Relaxed surfaces of Sc3Ag4Mg (R-3m)

Miller indices refer to the conventional cell with roughly a = 4.8 Å, c = 23.5 Å. A slab's termination, or an adsorbate's site, needn't be the most stable one. Unless it was free, the lattice is the bulk crystal's, which may come from another functional.

A (01-18) slab (16 Ag, 4 Mg and 12 Sc atoms), relaxed in r2SCAN:
32
Lattice="4.7842 0 0 0 13.5547 0 0 0 22.17" pbc="T T F"
Sc 0 6.854 7.373
Sc 0 3.41 7.481
Sc 0 10.225 7.488
Mg 0 0.015 7.624
Ag 2.392 5.145 7.637
Ag 2.392 8.588 7.619
Ag 2.392 1.675 7.652
Ag 2.392 11.873 7.651
Ag 0 5.171 9.729
Ag 0 8.53 9.752
Ag 0 1.769 9.91
Sc 2.392 3.44 9.861
Sc 2.392 6.898 9.898
Ag 0 11.817 9.912
Sc 2.392 13.522 9.907
Mg 2.392 10.186 9.987
Mg 0 6.837 12.183
Sc 0 0.028 12.309
Ag 2.392 1.7 12.26
Sc 0 3.501 12.263
Ag 2.392 5.206 12.258
Sc 0 10.125 12.272
Ag 2.392 8.493 12.418
Ag 2.392 11.852 12.441
Ag 0 1.794 14.518
Mg 2.392 3.453 14.546
Ag 0 5.15 14.519
Ag 0 11.878 14.533
Ag 0 8.435 14.551
Sc 2.392 0.058 14.689
Sc 2.392 6.798 14.682
Sc 2.392 10.169 14.797

A (01-18) slab with O added as an adsorbate (32 Ag, 8 Mg, 1 O and 24 Sc atoms), relaxed in r2SCAN with the first 32 atoms held:
65
Lattice="9.5685 0 0 0 13.5547 0 0 0 22.17" pbc="T T F"
Sc 0 6.854 6.123
Sc 4.784 6.854 6.123
Sc 0 3.41 6.231
Sc 4.784 3.41 6.231
Sc 0 10.225 6.238
Sc 4.784 10.225 6.238
Mg 0 0.015 6.374
Mg 4.784 0.015 6.374
Ag 2.392 1.675 6.402
Ag 7.176 1.675 6.402
Ag 2.392 5.145 6.387
Ag 7.176 5.145 6.387
Ag 2.392 8.588 6.369
Ag 7.176 8.588 6.369
Ag 2.392 11.873 6.401
Ag 7.176 11.873 6.401
Ag 0 5.171 8.479
Ag 4.784 5.171 8.479
Ag 0 8.53 8.502
Ag 4.784 8.53 8.502
Sc 2.392 3.44 8.611
Sc 7.176 3.44 8.611
Sc 2.392 6.898 8.648
Sc 7.176 6.898 8.648
Ag 0 1.769 8.66
Ag 4.784 1.769 8.66
Mg 2.392 10.186 8.737
Mg 7.176 10.186 8.737
Ag 0 11.817 8.662
Ag 4.784 11.817 8.662
Sc 2.392 13.522 8.657
Sc 7.176 13.522 8.657
Mg 4.789 6.833 10.928
Mg 9.559 6.834 10.927
Sc 4.814 0.039 11.049
Sc 9.534 0.04 11.048
Ag 2.392 1.699 10.987
Ag 7.172 1.727 11.017
Sc 0.002 3.504 11.004
Sc 4.777 3.506 11.003
Ag 2.389 5.216 10.996
Ag 7.175 5.199 11.003
Sc 4.798 10.116 11.013
Sc 9.549 10.117 11.014
Ag 2.389 8.479 11.145
Ag 2.389 11.868 11.09
Ag 7.174 8.481 11.173
Ag 7.174 11.858 11.189
Ag 0.135 11.881 13.235
Ag 4.641 11.874 13.234
Ag 4.796 1.788 13.263
Ag 9.549 1.783 13.263
Mg 2.385 3.464 13.279
Mg 7.174 3.454 13.297
Ag 4.782 5.149 13.262
Ag 9.559 5.16 13.258
Ag 4.787 8.439 13.287
Ag 9.554 8.431 13.287
Sc 2.39 0.112 13.386
Sc 2.39 6.794 13.42
Sc 7.167 6.787 13.426
Sc 2.386 10.128 13.503
Sc 7.172 13.483 13.627
Sc 7.171 10.286 13.695
O 7.172 11.911 14.667
